Relaxed structures from a DFT study of an adlayer of Me-amd on Ni-terminated δ-Ni2Si(100) (axes b < a < c)

They can include metastable forms and reference structures, such as a clean host or a free molecule. Learned potentials proposed many of the starting structures, and made any amorphous part.

A slab (C4H9N2Ni72Si36), relaxed in rev-vdW-DF2 with the first 48 atoms held:
123
Lattice="13.1821 0 0 -5.6624 11.904 0 0 0 25" pbc="T T F"
Ni -0.02 1.707 6
Ni 10.021 3.691 6
Ni 6.881 5.675 6
Ni 3.74 7.659 6
Ni 0.599 9.643 6
Ni -2.542 11.627 6
Ni 4.464 1.849 6.646
Ni 1.323 3.833 6.646
Ni -1.818 5.817 6.646
Ni 8.223 7.801 6.646
Ni 5.083 9.785 6.646
Ni 1.942 11.769 6.646
Si 8.826 1.8 6.872
Si 5.686 3.784 6.872
Si 2.545 5.768 6.872
Si -0.596 7.752 6.872
Si -3.737 9.736 6.872
Si 6.305 11.72 6.872
Si 2.235 1.8 7.232
Si -0.905 3.784 7.232
Si 9.136 5.768 7.232
Si 5.995 7.752 7.232
Si 2.854 9.736 7.232
Si -0.286 11.72 7.232
Ni 11.055 1.849 7.459
Ni 7.914 3.833 7.459
Ni 4.773 5.817 7.459
Ni 1.632 7.801 7.459
Ni -1.508 9.785 7.459
Ni -4.649 11.769 7.459
Ni 6.571 1.707 8.104
Ni 3.43 3.691 8.104
Ni 0.289 5.675 8.104
Ni -2.851 7.659 8.104
Ni 7.19 9.643 8.104
Ni 4.049 11.627 8.104
Ni 3.47 0.277 8.508
Ni 0.33 2.261 8.508
Ni 10.371 4.245 8.508
Ni 7.23 6.229 8.508
Ni 4.09 8.213 8.508
Ni 0.949 10.197 8.508
Ni 12.169 0.135 9.154
Ni 9.028 2.119 9.154
Ni 5.887 4.103 9.154
Ni 2.747 6.087 9.154
Ni -0.394 8.071 9.154
Ni -3.535 10.055 9.154
Si 1.533 4.149 9.348
Si -1.621 6.128 9.271
Si 8.418 8.126 9.349
Si 7.808 0.188 9.359
Si 4.668 2.17 9.359
Si 5.285 10.107 9.359
Si 1.191 0.145 9.787
Si 11.232 2.124 9.79
Si 8.086 4.112 9.79
Si 4.95 6.098 9.787
Si 1.816 8.079 9.783
Si -1.336 10.071 9.783
Ni 5.562 0.106 9.928
Ni 2.418 2.09 9.927
Ni -0.717 4.067 9.889
Ni 9.311 6.059 9.889
Ni 6.179 8.042 9.927
Ni 3.037 10.028 9.928
Ni 10.041 0.239 10.542
Ni 6.896 2.227 10.541
Ni 3.754 4.203 10.534
Ni 7.513 10.156 10.534
Ni 0.62 6.163 10.57
Ni -2.553 8.168 10.57
Ni 0.017 1.75 11.046
Ni 6.904 5.727 11.047
Ni 3.777 7.714 11.036
Ni 0.633 9.697 11.037
Ni -2.508 11.684 11.036
Ni 10.04 3.721 11.051
Ni -1.842 5.779 11.463
Ni 4.443 1.827 11.591
Ni 1.269 3.833 11.588
Ni 8.246 7.753 11.588
Ni 5.071 9.757 11.591
Ni 1.933 11.755 11.591
Si -0.624 7.707 12.045
Ni 11.039 1.809 12.221
Si -0.941 3.771 12.201
Ni 7.884 3.802 12.221
Si 9.14 5.731 12.202
Ni 4.735 5.79 12.208
Ni 1.629 7.78 12.207
Ni -1.526 9.773 12.206
Ni -4.657 11.723 12.208
Si 8.779 1.724 12.319
Si 2.208 1.795 12.254
Si 5.625 3.708 12.314
Si 2.459 5.685 12.255
Si 6.003 7.724 12.254
Si -3.775 9.623 12.253
Si 2.848 9.729 12.259
Si 6.262 11.632 12.314
Si -0.29 11.711 12.26
Ni 6.542 1.67 12.912
Ni 3.383 3.658 12.888
Ni 7.18 9.586 12.888
Ni 4.028 11.585 12.912
Ni 0.117 5.724 12.99
Ni -2.733 7.526 12.99
N -0.414 5.826 14.809
N -2.41 7.097 14.811
H 1.438 4.86 14.998
H 9.119 8.374 15
C -1.467 6.374 15.432
C 0.575 5.112 15.627
C -3.47 7.7 15.631
H 0.175 4.161 16.021
H 9.018 6.94 16.032
H 0.943 5.723 16.468
H -3.065 8.295 16.466
C -1.588 6.179 16.932
H -1.16 5.223 17.246
H -2.631 6.2 17.258
H -1.052 6.977 17.471

A slab (C4H9N2Ni72Si36), relaxed in rev-vdW-DF2 with the first 48 atoms held:
123
Lattice="13.1821 0 0 -5.6624 11.904 0 0 0 25" pbc="T T F"
Ni -0.02 1.707 6
Ni 10.021 3.691 6
Ni 6.881 5.675 6
Ni 3.74 7.659 6
Ni 0.599 9.643 6
Ni -2.542 11.627 6
Ni 4.464 1.849 6.646
Ni 1.323 3.833 6.646
Ni -1.818 5.817 6.646
Ni 8.223 7.801 6.646
Ni 5.083 9.785 6.646
Ni 1.942 11.769 6.646
Si 8.826 1.8 6.872
Si 5.686 3.784 6.872
Si 2.545 5.768 6.872
Si -0.596 7.752 6.872
Si -3.737 9.736 6.872
Si 6.305 11.72 6.872
Si 2.235 1.8 7.232
Si -0.905 3.784 7.232
Si 9.136 5.768 7.232
Si 5.995 7.752 7.232
Si 2.854 9.736 7.232
Si -0.286 11.72 7.232
Ni 11.055 1.849 7.459
Ni 7.914 3.833 7.459
Ni 4.773 5.817 7.459
Ni 1.632 7.801 7.459
Ni -1.508 9.785 7.459
Ni -4.649 11.769 7.459
Ni 6.571 1.707 8.104
Ni 3.43 3.691 8.104
Ni 0.289 5.675 8.104
Ni -2.851 7.659 8.104
Ni 7.19 9.643 8.104
Ni 4.049 11.627 8.104
Ni 3.47 0.277 8.508
Ni 0.33 2.261 8.508
Ni 10.371 4.245 8.508
Ni 7.23 6.229 8.508
Ni 4.09 8.213 8.508
Ni 0.949 10.197 8.508
Ni 12.169 0.135 9.154
Ni 9.028 2.119 9.154
Ni 5.887 4.103 9.154
Ni 2.747 6.087 9.154
Ni -0.394 8.071 9.154
Ni -3.535 10.055 9.154
Si -1.616 6.134 9.346
Si 8.423 8.119 9.344
Si 7.793 0.182 9.37
Si 4.669 2.156 9.377
Si 1.528 4.153 9.355
Si 5.283 10.107 9.354
Si 1.199 0.146 9.791
Si 11.24 2.126 9.78
Si 8.094 4.118 9.77
Si 4.942 6.102 9.781
Si 1.805 8.089 9.793
Si -1.324 10.077 9.759
Ni 2.423 2.09 9.925
Ni -0.717 4.074 9.922
Ni 9.316 6.051 9.926
Ni 6.176 8.046 9.921
Ni 3.036 10.028 9.924
Ni 5.552 0.094 9.995
Ni 10.023 0.237 10.533
Ni 3.761 4.191 10.535
Ni 0.617 6.193 10.536
Ni -2.537 8.156 10.505
Ni 7.515 10.162 10.533
Ni 6.886 2.207 10.553
Ni 0.027 1.765 11.029
Ni 10.075 3.732 11.026
Ni 6.894 5.739 11.024
Ni 3.77 7.724 11.031
Ni 0.641 9.706 11.07
Ni -2.504 11.693 11.069
Ni 4.473 1.78 11.624
Ni 1.313 3.808 11.588
Ni -1.835 5.784 11.576
Ni 8.196 7.766 11.573
Ni 5.063 9.764 11.587
Ni 1.882 11.749 11.615
Ni 7.918 3.841 12.147
Ni -1.537 9.742 12.091
Si 8.808 1.74 12.184
Ni 11.062 1.806 12.198
Si 5.639 3.734 12.196
Ni 4.733 5.801 12.197
Si -0.634 7.663 12.229
Ni 1.625 7.764 12.217
Si -3.805 9.662 12.201
Ni -4.681 11.748 12.213
Si 2.241 1.778 12.256
Si -0.91 3.763 12.254
Si 2.483 5.679 12.331
Si 9.134 5.763 12.263
Si 5.976 7.737 12.253
Si 2.832 9.732 12.255
Si 6.25 11.623 12.332
Si -0.287 11.707 12.577
Ni 6.622 1.778 12.914
Ni 3.418 3.646 12.892
Ni 0.253 5.632 12.905
Ni -2.876 7.628 12.862
Ni 7.168 9.589 12.901
Ni 4.015 11.598 12.889
H -1.763 9.932 14.231
N -0.382 11.496 14.414
N 6.543 1.495 14.774
C -1.116 10.379 15.005
H 7.561 3.294 15.056
C 5.927 0.443 15.261
H -0.447 9.58 15.369
C 7.223 2.443 15.658
H -1.778 10.708 15.821
H 8.114 1.994 16.131
H 6.552 2.826 16.443
C 5.908 0.144 16.736
H 0.439 10.983 16.921
H 4.921 0.377 17.168
H 6.659 0.729 17.273

A slab (C4H9N2Ni72Si36), relaxed in rev-vdW-DF2 with the first 48 atoms held:
123
Lattice="13.1821 0 0 -5.6624 11.904 0 0 0 25" pbc="T T F"
Ni -0.02 1.707 6
Ni 10.021 3.691 6
Ni 6.881 5.675 6
Ni 3.74 7.659 6
Ni 0.599 9.643 6
Ni -2.542 11.627 6
Ni 4.464 1.849 6.646
Ni 1.323 3.833 6.646
Ni -1.818 5.817 6.646
Ni 8.223 7.801 6.646
Ni 5.083 9.785 6.646
Ni 1.942 11.769 6.646
Si 8.826 1.8 6.872
Si 5.686 3.784 6.872
Si 2.545 5.768 6.872
Si -0.596 7.752 6.872
Si -3.737 9.736 6.872
Si 6.305 11.72 6.872
Si 2.235 1.8 7.232
Si -0.905 3.784 7.232
Si 9.136 5.768 7.232
Si 5.995 7.752 7.232
Si 2.854 9.736 7.232
Si -0.286 11.72 7.232
Ni 11.055 1.849 7.459
Ni 7.914 3.833 7.459
Ni 4.773 5.817 7.459
Ni 1.632 7.801 7.459
Ni -1.508 9.785 7.459
Ni -4.649 11.769 7.459
Ni 6.571 1.707 8.104
Ni 3.43 3.691 8.104
Ni 0.289 5.675 8.104
Ni -2.851 7.659 8.104
Ni 7.19 9.643 8.104
Ni 4.049 11.627 8.104
Ni 3.47 0.277 8.508
Ni 0.33 2.261 8.508
Ni 10.371 4.245 8.508
Ni 7.23 6.229 8.508
Ni 4.09 8.213 8.508
Ni 0.949 10.197 8.508
Ni 12.169 0.135 9.154
Ni 9.028 2.119 9.154
Ni 5.887 4.103 9.154
Ni 2.747 6.087 9.154
Ni -0.394 8.071 9.154
Ni -3.535 10.055 9.154
Si -1.622 6.128 9.273
Si 7.809 0.188 9.359
Si 4.668 2.17 9.36
Si 1.532 4.149 9.351
Si 8.418 8.126 9.351
Si 5.285 10.107 9.359
Si 1.191 0.144 9.788
Si 11.233 2.124 9.79
Si 8.086 4.112 9.79
Si 4.949 6.098 9.787
Si 1.817 8.08 9.783
Si -1.336 10.072 9.783
Ni 5.562 0.107 9.928
Ni 2.418 2.09 9.928
Ni -0.718 4.067 9.893
Ni 9.311 6.059 9.892
Ni 6.179 8.041 9.928
Ni 3.038 10.029 9.928
Ni 10.042 0.239 10.541
Ni 6.895 2.227 10.541
Ni 3.754 4.203 10.534
Ni 7.513 10.155 10.534
Ni 0.622 6.162 10.566
Ni -2.555 8.169 10.566
Ni 0.017 1.748 11.047
Ni 10.041 3.723 11.049
Ni 6.901 5.726 11.046
Ni 3.778 7.716 11.035
Ni 0.634 9.699 11.037
Ni -2.506 11.686 11.035
Ni -1.841 5.78 11.467
Ni 4.444 1.827 11.591
Ni 1.268 3.831 11.592
Ni 8.245 7.751 11.591
Ni 5.071 9.758 11.59
Ni 1.934 11.756 11.591
Si -0.622 7.711 12.029
Ni 11.039 1.811 12.219
Si -0.941 3.775 12.209
Ni 7.885 3.803 12.219
Si 9.142 5.731 12.207
Ni 4.73 5.791 12.208
Ni 1.632 7.781 12.206
Ni -1.527 9.776 12.206
Ni -4.654 11.718 12.208
Si 8.779 1.725 12.32
Si 2.207 1.793 12.255
Si 5.625 3.71 12.312
Si 2.454 5.682 12.269
Si 6.001 7.724 12.255
Si -3.775 9.616 12.272
Si 2.848 9.73 12.26
Si 6.265 11.634 12.311
Si -0.289 11.712 12.26
Ni 6.542 1.672 12.912
Ni 3.384 3.655 12.889
Ni 7.177 9.586 12.889
Ni 4.03 11.586 12.912
Ni 0.123 5.733 12.988
Ni -2.729 7.532 12.987
N -0.35 5.927 14.815
N -2.36 7.176 14.813
H 1.221 4.552 14.994
H 8.885 7.956 14.986
C -1.328 6.596 15.442
C 0.641 5.224 15.64
C -3.439 7.739 15.635
H 1.355 5.918 16.118
H -3.144 8.687 16.12
H 0.167 4.605 16.419
H 9.401 7.032 16.408
C -1.266 6.697 16.954
H -0.231 6.7 17.309
H -1.745 7.612 17.312
H -1.778 5.843 17.427

A slab (C4H9N2Ni72Si36), relaxed in rev-vdW-DF2 with the first 48 atoms held:
123
Lattice="13.1821 0 0 -5.6624 11.904 0 0 0 25" pbc="T T F"
Ni -0.02 1.707 6
Ni 10.021 3.691 6
Ni 6.881 5.675 6
Ni 3.74 7.659 6
Ni 0.599 9.643 6
Ni -2.542 11.627 6
Ni 4.464 1.849 6.646
Ni 1.323 3.833 6.646
Ni -1.818 5.817 6.646
Ni 8.223 7.801 6.646
Ni 5.083 9.785 6.646
Ni 1.942 11.769 6.646
Si 8.826 1.8 6.872
Si 5.686 3.784 6.872
Si 2.545 5.768 6.872
Si -0.596 7.752 6.872
Si -3.737 9.736 6.872
Si 6.305 11.72 6.872
Si 2.235 1.8 7.232
Si -0.905 3.784 7.232
Si 9.136 5.768 7.232
Si 5.995 7.752 7.232
Si 2.854 9.736 7.232
Si -0.286 11.72 7.232
Ni 11.055 1.849 7.459
Ni 7.914 3.833 7.459
Ni 4.773 5.817 7.459
Ni 1.632 7.801 7.459
Ni -1.508 9.785 7.459
Ni -4.649 11.769 7.459
Ni 6.571 1.707 8.104
Ni 3.43 3.691 8.104
Ni 0.289 5.675 8.104
Ni -2.851 7.659 8.104
Ni 7.19 9.643 8.104
Ni 4.049 11.627 8.104
Ni 3.47 0.277 8.508
Ni 0.33 2.261 8.508
Ni 10.371 4.245 8.508
Ni 7.23 6.229 8.508
Ni 4.09 8.213 8.508
Ni 0.949 10.197 8.508
Ni 12.169 0.135 9.154
Ni 9.028 2.119 9.154
Ni 5.887 4.103 9.154
Ni 2.747 6.087 9.154
Ni -0.394 8.071 9.154
Ni -3.535 10.055 9.154
Si 7.807 0.182 9.349
Si 1.52 4.159 9.332
Si 4.678 2.176 9.356
Si -1.615 6.141 9.357
Si 8.423 8.121 9.356
Si 5.287 10.104 9.361
Si 1.194 0.138 9.792
Si 11.233 2.128 9.781
Si 8.081 4.112 9.771
Si 4.946 6.071 9.802
Si 1.813 8.08 9.788
Si -1.336 10.066 9.791
Ni 5.557 0.102 9.919
Ni 2.425 2.091 9.882
Ni -0.728 4.073 9.921
Ni 9.321 6.053 9.924
Ni 6.171 8.036 9.925
Ni 3.037 10.022 9.934
Ni 10.04 0.234 10.532
Ni 0.608 6.191 10.529
Ni -2.529 8.172 10.537
Ni 7.511 10.155 10.538
Ni 6.897 2.185 10.555
Ni 3.699 4.189 10.577
Ni 0.016 1.752 11.028
Ni 10.05 3.726 11.043
Ni 6.925 5.755 11.03
Ni 0.625 9.688 11.037
Ni 3.776 7.67 11.055
Ni -2.49 11.707 11.061
Ni 4.496 1.871 11.578
Ni 1.301 3.807 11.552
Ni -1.834 5.784 11.587
Ni 8.212 7.782 11.586
Ni 5.056 9.745 11.591
Ni 1.91 11.74 11.578
Ni 7.855 3.811 12.124
Si 8.795 1.725 12.204
Si 2.221 1.776 12.164
Ni 11.054 1.803 12.204
Ni 4.788 5.728 12.225
Si 9.123 5.748 12.248
Ni 1.607 7.763 12.2
Ni -1.536 9.752 12.207
Ni -4.672 11.729 12.212
Si -0.3 11.702 12.25
Si -0.912 3.759 12.254
Si 2.512 5.688 12.259
Si -0.651 7.664 12.305
Si 5.978 7.714 12.257
Si -3.792 9.65 12.323
Si 2.834 9.712 12.262
Si 6.247 11.617 12.313
Si 5.622 3.664 12.686
Ni 0.276 5.62 12.89
Ni -2.88 7.608 12.91
Ni 7.155 9.585 12.909
Ni 4.005 11.587 12.897
Ni 6.601 1.595 12.998
Ni 3.344 3.629 12.991
N 5.932 2.982 14.444
H 7.79 3.958 14.542
N 3.63 2.949 14.761
C 4.816 2.631 15.203
H 1.584 3.114 15.153
C 7.078 3.486 15.237
H 2.244 1.489 15.451
C 2.451 2.57 15.545
H 7.61 2.677 15.76
H 6.744 4.245 15.964
H 6.021 1.429 16.519
C 5.03 1.895 16.497
H 4.276 1.106 16.618
H 2.574 2.819 16.61
H 4.947 2.571 17.364

A slab (C4H9N2Ni72Si36), relaxed in rev-vdW-DF2 with the first 48 atoms held:
123
Lattice="13.1821 0 0 -5.6624 11.904 0 0 0 25" pbc="T T F"
Ni -0.02 1.707 6
Ni 10.021 3.691 6
Ni 6.881 5.675 6
Ni 3.74 7.659 6
Ni 0.599 9.643 6
Ni -2.542 11.627 6
Ni 4.464 1.849 6.646
Ni 1.323 3.833 6.646
Ni -1.818 5.817 6.646
Ni 8.223 7.801 6.646
Ni 5.083 9.785 6.646
Ni 1.942 11.769 6.646
Si 8.826 1.8 6.872
Si 5.686 3.784 6.872
Si 2.545 5.768 6.872
Si -0.596 7.752 6.872
Si -3.737 9.736 6.872
Si 6.305 11.72 6.872
Si 2.235 1.8 7.232
Si -0.905 3.784 7.232
Si 9.136 5.768 7.232
Si 5.995 7.752 7.232
Si 2.854 9.736 7.232
Si -0.286 11.72 7.232
Ni 11.055 1.849 7.459
Ni 7.914 3.833 7.459
Ni 4.773 5.817 7.459
Ni 1.632 7.801 7.459
Ni -1.508 9.785 7.459
Ni -4.649 11.769 7.459
Ni 6.571 1.707 8.104
Ni 3.43 3.691 8.104
Ni 0.289 5.675 8.104
Ni -2.851 7.659 8.104
Ni 7.19 9.643 8.104
Ni 4.049 11.627 8.104
Ni 3.47 0.277 8.508
Ni 0.33 2.261 8.508
Ni 10.371 4.245 8.508
Ni 7.23 6.229 8.508
Ni 4.09 8.213 8.508
Ni 0.949 10.197 8.508
Ni 12.169 0.135 9.154
Ni 9.028 2.119 9.154
Ni 5.887 4.103 9.154
Ni 2.747 6.087 9.154
Ni -0.394 8.071 9.154
Ni -3.535 10.055 9.154
Si 4.665 2.165 9.344
Si 1.522 4.152 9.346
Si 7.809 0.184 9.354
Si -1.617 6.139 9.355
Si 8.413 8.119 9.378
Si 5.287 10.092 9.368
Si 1.193 0.15 9.77
Si 11.225 2.135 9.78
Si 8.088 4.121 9.791
Si 4.957 6.109 9.76
Si 1.818 8.081 9.793
Si -1.324 10.06 9.781
Ni 5.564 0.105 9.921
Ni 2.414 2.084 9.926
Ni -0.724 4.079 9.922
Ni 9.318 6.061 9.925
Ni 3.041 10.026 9.924
Ni 6.17 8.03 9.994
Ni 10.042 0.225 10.533
Ni 6.899 2.223 10.534
Ni 3.744 4.188 10.505
Ni 0.616 6.194 10.536
Ni -2.542 8.173 10.535
Ni 7.506 10.142 10.553
Ni -0.006 1.773 11.026
Ni 10.053 3.758 11.029
Ni 0.644 9.698 11.031
Ni -2.489 11.667 11.024
Ni 6.924 5.737 11.068
Ni 3.779 7.725 11.071
Ni 4.443 1.809 11.573
Ni 1.3 3.804 11.576
Ni -1.836 5.798 11.588
Ni 8.155 7.78 11.626
Ni 5.091 9.725 11.613
Ni 1.931 11.743 11.587
Ni 4.747 5.772 12.092
Ni -4.643 11.776 12.147
Ni 11.012 1.837 12.198
Si 5.648 3.69 12.202
Ni 7.908 3.795 12.213
Si 2.482 5.695 12.229
Ni 1.602 7.778 12.216
Si -3.762 9.671 12.198
Ni -1.506 9.742 12.197
Si 6.26 11.678 12.182
Si 8.762 1.709 12.332
Si 2.232 1.796 12.263
Si -0.922 3.77 12.254
Si 9.114 5.764 12.256
Si -0.65 7.657 12.331
Si 2.861 9.714 12.255
Si -0.291 11.695 12.253
Si 5.981 7.748 12.576
Ni 6.531 1.663 12.901
Ni 3.413 3.656 12.862
Ni 0.267 5.623 12.904
Ni -2.887 7.629 12.892
Ni 7.231 9.72 12.913
Ni 4.038 11.584 12.889
H 5.029 5.648 14.241
N 5.817 7.581 14.413
N 6.996 9.537 14.773
C 5.119 6.44 15.004
H -4.964 11.201 15.066
H 4.096 6.695 15.33
C 6.295 8.538 15.258
C 7.549 10.564 15.655
H 5.681 6.008 15.847
H 6.758 11.21 16.076
H 8.133 10.126 16.48
C 5.997 8.418 16.729
H 4.956 8.11 16.891
H 6.642 7.658 17.198
H 6.16 9.367 17.247

A slab (C8H18N4Ni72Si36), relaxed in rev-vdW-DF2 with the first 48 atoms held:
138
Lattice="13.1821 0 0 -5.6624 11.904 0 0 0 25" pbc="T T F"
Ni -0.02 1.707 6
Ni 10.021 3.691 6
Ni 6.881 5.675 6
Ni 3.74 7.659 6
Ni 0.599 9.643 6
Ni -2.542 11.627 6
Ni 4.464 1.849 6.646
Ni 1.323 3.833 6.646
Ni -1.818 5.817 6.646
Ni 8.223 7.801 6.646
Ni 5.083 9.785 6.646
Ni 1.942 11.769 6.646
Si 8.826 1.8 6.872
Si 5.686 3.784 6.872
Si 2.545 5.768 6.872
Si -0.596 7.752 6.872
Si -3.737 9.736 6.872
Si 6.305 11.72 6.872
Si 2.235 1.8 7.232
Si -0.905 3.784 7.232
Si 9.136 5.768 7.232
Si 5.995 7.752 7.232
Si 2.854 9.736 7.232
Si -0.286 11.72 7.232
Ni 11.055 1.849 7.459
Ni 7.914 3.833 7.459
Ni 4.773 5.817 7.459
Ni 1.632 7.801 7.459
Ni -1.508 9.785 7.459
Ni -4.649 11.769 7.459
Ni 6.571 1.707 8.104
Ni 3.43 3.691 8.104
Ni 0.289 5.675 8.104
Ni -2.851 7.659 8.104
Ni 7.19 9.643 8.104
Ni 4.049 11.627 8.104
Ni 3.47 0.277 8.508
Ni 0.33 2.261 8.508
Ni 10.371 4.245 8.508
Ni 7.23 6.229 8.508
Ni 4.09 8.213 8.508
Ni 0.949 10.197 8.508
Ni 12.169 0.135 9.154
Ni 9.028 2.119 9.154
Ni 5.887 4.103 9.154
Ni 2.747 6.087 9.154
Ni -0.394 8.071 9.154
Ni -3.535 10.055 9.154
Si -1.615 6.132 9.347
Si 8.421 8.114 9.339
Si 5.28 10.104 9.347
Si 7.792 0.183 9.374
Si 4.656 2.153 9.394
Si 1.53 4.139 9.373
Si 1.207 0.158 9.763
Si 11.247 2.126 9.784
Si 8.101 4.115 9.764
Si 4.948 6.107 9.764
Si 1.8 8.094 9.784
Si -1.327 10.086 9.762
Ni -0.713 4.075 9.924
Ni 9.321 6.052 9.924
Ni 6.173 8.041 9.924
Ni 3.035 10.034 9.924
Ni 5.551 0.1 9.995
Ni 2.417 2.079 9.995
Ni 10.027 0.243 10.532
Ni 6.88 2.207 10.549
Ni 3.749 4.185 10.548
Ni 0.624 6.183 10.532
Ni -2.532 8.159 10.502
Ni 7.504 10.146 10.502
Ni 10.088 3.739 11.016
Ni 6.919 5.736 11.009
Ni 3.755 7.74 11.016
Ni 0.026 1.78 11.056
Ni 0.645 9.717 11.056
Ni -2.489 11.711 11.108
Ni 1.34 3.763 11.623
Ni -1.828 5.783 11.581
Ni 8.199 7.762 11.569
Ni 5.057 9.762 11.582
Ni 1.871 11.755 11.624
Ni 4.435 1.804 11.653
Si 5.671 3.761 12.111
Ni 7.941 3.837 12.143
Ni 4.764 5.844 12.143
Si -3.785 9.658 12.127
Ni -1.518 9.738 12.094
Ni -4.687 11.74 12.094
Si 8.798 1.729 12.203
Ni 11.048 1.823 12.215
Si 2.493 5.713 12.2
Si -0.64 7.657 12.247
Ni 1.612 7.785 12.215
Si -0.889 3.761 12.259
Si 9.143 5.765 12.265
Si 5.989 7.757 12.264
Si 2.828 9.741 12.259
Si 6.239 11.639 12.25
Si 2.262 1.781 12.573
Si -0.315 11.736 12.574
Ni 6.603 1.798 12.902
Ni 3.497 3.76 12.901
Ni 0.275 5.634 12.887
Ni -2.878 7.634 12.861
Ni 7.179 9.608 12.861
Ni 4.018 11.597 12.887
H -1.756 9.935 14.256
H -4.367 11.593 14.261
N 2.11 1.611 14.419
N -0.407 11.528 14.42
N 6.473 1.558 14.767
N 3.321 3.55 14.766
C 1.367 0.5 15.007
C -1.073 10.369 15.008
H 7.363 3.422 15.054
H 4.628 5.145 15.067
C 5.889 0.49 15.26
H 0.334 0.78 15.28
C 2.602 2.566 15.258
H -0.362 9.574 15.295
C 7.142 2.521 15.64
C 3.881 4.581 15.638
H 1.878 0.084 15.89
H -1.687 10.642 15.881
H 8.102 2.128 16.02
H 3.108 5.296 15.97
H 6.512 2.817 16.496
H 4.379 4.154 16.524
C 5.923 0.17 16.732
C 2.273 2.475 16.726
H 1.215 2.217 16.867
H 0.527 11.02 16.889
H 4.936 0.326 17.198
H 2.868 1.691 17.223
H 2.466 3.422 17.237
H 6.651 0.79 17.262

A slab (C8H18N4Ni72Si36), relaxed in rev-vdW-DF2 with the first 48 atoms held:
138
Lattice="13.1821 0 0 -5.6624 11.904 0 0 0 25" pbc="T T F"
Ni -0.02 1.707 6
Ni 10.021 3.691 6
Ni 6.881 5.675 6
Ni 3.74 7.659 6
Ni 0.599 9.643 6
Ni -2.542 11.627 6
Ni 4.464 1.849 6.646
Ni 1.323 3.833 6.646
Ni -1.818 5.817 6.646
Ni 8.223 7.801 6.646
Ni 5.083 9.785 6.646
Ni 1.942 11.769 6.646
Si 8.826 1.8 6.872
Si 5.686 3.784 6.872
Si 2.545 5.768 6.872
Si -0.596 7.752 6.872
Si -3.737 9.736 6.872
Si 6.305 11.72 6.872
Si 2.235 1.8 7.232
Si -0.905 3.784 7.232
Si 9.136 5.768 7.232
Si 5.995 7.752 7.232
Si 2.854 9.736 7.232
Si -0.286 11.72 7.232
Ni 11.055 1.849 7.459
Ni 7.914 3.833 7.459
Ni 4.773 5.817 7.459
Ni 1.632 7.801 7.459
Ni -1.508 9.785 7.459
Ni -4.649 11.769 7.459
Ni 6.571 1.707 8.104
Ni 3.43 3.691 8.104
Ni 0.289 5.675 8.104
Ni -2.851 7.659 8.104
Ni 7.19 9.643 8.104
Ni 4.049 11.627 8.104
Ni 3.47 0.277 8.508
Ni 0.33 2.261 8.508
Ni 10.371 4.245 8.508
Ni 7.23 6.229 8.508
Ni 4.09 8.213 8.508
Ni 0.949 10.197 8.508
Ni 12.169 0.135 9.154
Ni 9.028 2.119 9.154
Ni 5.887 4.103 9.154
Ni 2.747 6.087 9.154
Ni -0.394 8.071 9.154
Ni -3.535 10.055 9.154
Si -1.615 6.132 9.347
Si 8.421 8.114 9.339
Si 5.28 10.104 9.347
Si 7.792 0.183 9.374
Si 4.656 2.153 9.393
Si 1.53 4.139 9.374
Si 1.207 0.158 9.763
Si 11.247 2.126 9.784
Si 8.101 4.115 9.764
Si 4.948 6.107 9.764
Si 1.8 8.094 9.784
Si -1.327 10.086 9.763
Ni -0.713 4.075 9.924
Ni 9.321 6.052 9.924
Ni 6.173 8.041 9.924
Ni 3.035 10.034 9.924
Ni 5.551 0.1 9.995
Ni 2.417 2.079 9.995
Ni 10.027 0.243 10.532
Ni 6.88 2.207 10.548
Ni 3.749 4.185 10.548
Ni 0.624 6.183 10.532
Ni -2.532 8.159 10.502
Ni 7.504 10.146 10.502
Ni 10.088 3.739 11.016
Ni 6.919 5.736 11.009
Ni 3.755 7.74 11.016
Ni 0.026 1.78 11.056
Ni 0.645 9.717 11.056
Ni -2.489 11.711 11.108
Ni 1.34 3.762 11.624
Ni -1.828 5.783 11.581
Ni 8.199 7.762 11.569
Ni 5.057 9.762 11.582
Ni 1.871 11.755 11.623
Ni 4.435 1.804 11.652
Si 5.671 3.76 12.111
Ni 7.941 3.837 12.143
Ni 4.765 5.844 12.144
Si -3.785 9.658 12.127
Ni -1.518 9.738 12.094
Ni -4.688 11.74 12.094
Si 8.798 1.729 12.201
Ni 11.048 1.823 12.215
Si 2.493 5.712 12.202
Si -0.64 7.657 12.247
Ni 1.612 7.784 12.215
Si -0.889 3.761 12.259
Si 9.143 5.764 12.265
Si 5.989 7.757 12.264
Si 2.827 9.741 12.259
Si 6.239 11.639 12.25
Si 2.263 1.781 12.574
Si -0.314 11.736 12.573
Ni 6.604 1.798 12.902
Ni 3.499 3.759 12.902
Ni 0.275 5.634 12.887
Ni -2.878 7.634 12.861
Ni 7.179 9.608 12.861
Ni 4.018 11.597 12.887
H -1.763 9.941 14.258
H -4.377 11.596 14.258
N 2.115 1.608 14.42
N -0.403 11.525 14.419
N 6.485 1.551 14.767
N 3.334 3.541 14.767
C 1.37 0.498 15.009
C -1.07 10.366 15.006
H 7.383 3.409 15.057
H 4.65 5.13 15.064
C 5.904 0.48 15.258
H 0.342 0.783 15.293
C 2.617 2.557 15.259
H -0.361 9.565 15.281
C 7.169 2.504 15.638
C 3.91 4.561 15.64
H 1.887 0.072 15.883
H -1.673 10.638 15.886
H 8.134 2.106 15.998
H 3.144 5.274 15.994
H 6.554 2.793 16.506
H 4.421 4.123 16.513
C 5.952 0.148 16.727
C 2.305 2.458 16.73
H 1.251 2.192 16.884
H 0.571 10.999 16.871
H 4.968 0.286 17.204
H 2.911 1.676 17.217
H 2.497 3.404 17.243
H 6.677 0.772 17.257
